Relaxed crystal structures

AgCuCoF6 (Pc), relaxed in r2SCAN+U:
{"group": "Pn", "cell": {"a": 5.549, "b": 5.498, "c": 7.596, "beta": 89.32}, "sites": [["Ag", "2a", 0.99, 0.774, 0.25], ["Co", "2a", -0.006, 0.2517, -0.0017], ["Cu", "2a", 0.4957, 0.7477, -0.0022], ["F", "2a", 0.06, 0.24, 0.2522], ["F", "2a", 0.9191, 0.2601, 0.7439], ["F", "2a", 0.7202, 0.0184, 0.03], ["F", "2a", 0.2725, 0.4777, 0.9633], ["F", "2a", 0.6988, 0.0054, 0.4601], ["F", "2a", 0.2939, 0.4892, 0.5394]]}

NaCoF4 (P1), relaxed in r2SCAN+U:
{"group": "P1", "cell": {"a": 5.328, "b": 5.604, "c": 7.677, "alpha": 90.31, "beta": 89.76, "gamma": 90.51}, "sites": [["Co", "1a", 0, 0.5, 0], ["Co", "1a", 0.5021, -0.0121, -0.0004], ["Co", "1a", -0.007, 0.5083, 0.4979], ["Na", "1a", 0.4907, -0.0168, 0.4982], ["Na", "1a", 0.9809, 0.0606, 0.2691], ["Na", "1a", 0.4706, 0.415, 0.7297], ["F", "1a", 0.0792, 0.4792, 0.2366], ["F", "1a", 0.8942, 0.5103, 0.769], ["F", "1a", 0.3889, 0.9759, 0.2202], ["F", "1a", 0.5866, 0.0237, 0.7759], ["F", "1a", 0.7276, 0.2686, 0.054], ["F", "1a", 0.2904, 0.7009, 0.9449], ["F", "1a", 0.2208, 0.2278, 0.9552], ["F", "1a", 0.7934, 0.7817, 0.0509], ["F", "1a", 0.7098, 0.3277, 0.4672], ["F", "1a", 0.2752, 0.6696, 0.5613], ["F", "1a", 0.1743, 0.2217, 0.5329], ["F", "1a", 0.8311, 0.7945, 0.4471]]}

CuCoF6 (C2/c), relaxed in r2SCAN+U:
{"group": "C2/c", "cell": {"a": 4.822, "b": 8.184, "c": 8.929, "beta": 90.34}, "sites": [["Cu", "4a", 0, 0, 0], ["Co", "4e", 0, 0.3369, 0.25], ["F", "8f", 0.1414, 0.1672, 0.1251], ["F", "8f", 0.1771, 0.156, 0.6224], ["F", "8f", 0.1791, 0.4849, 0.1214]]}
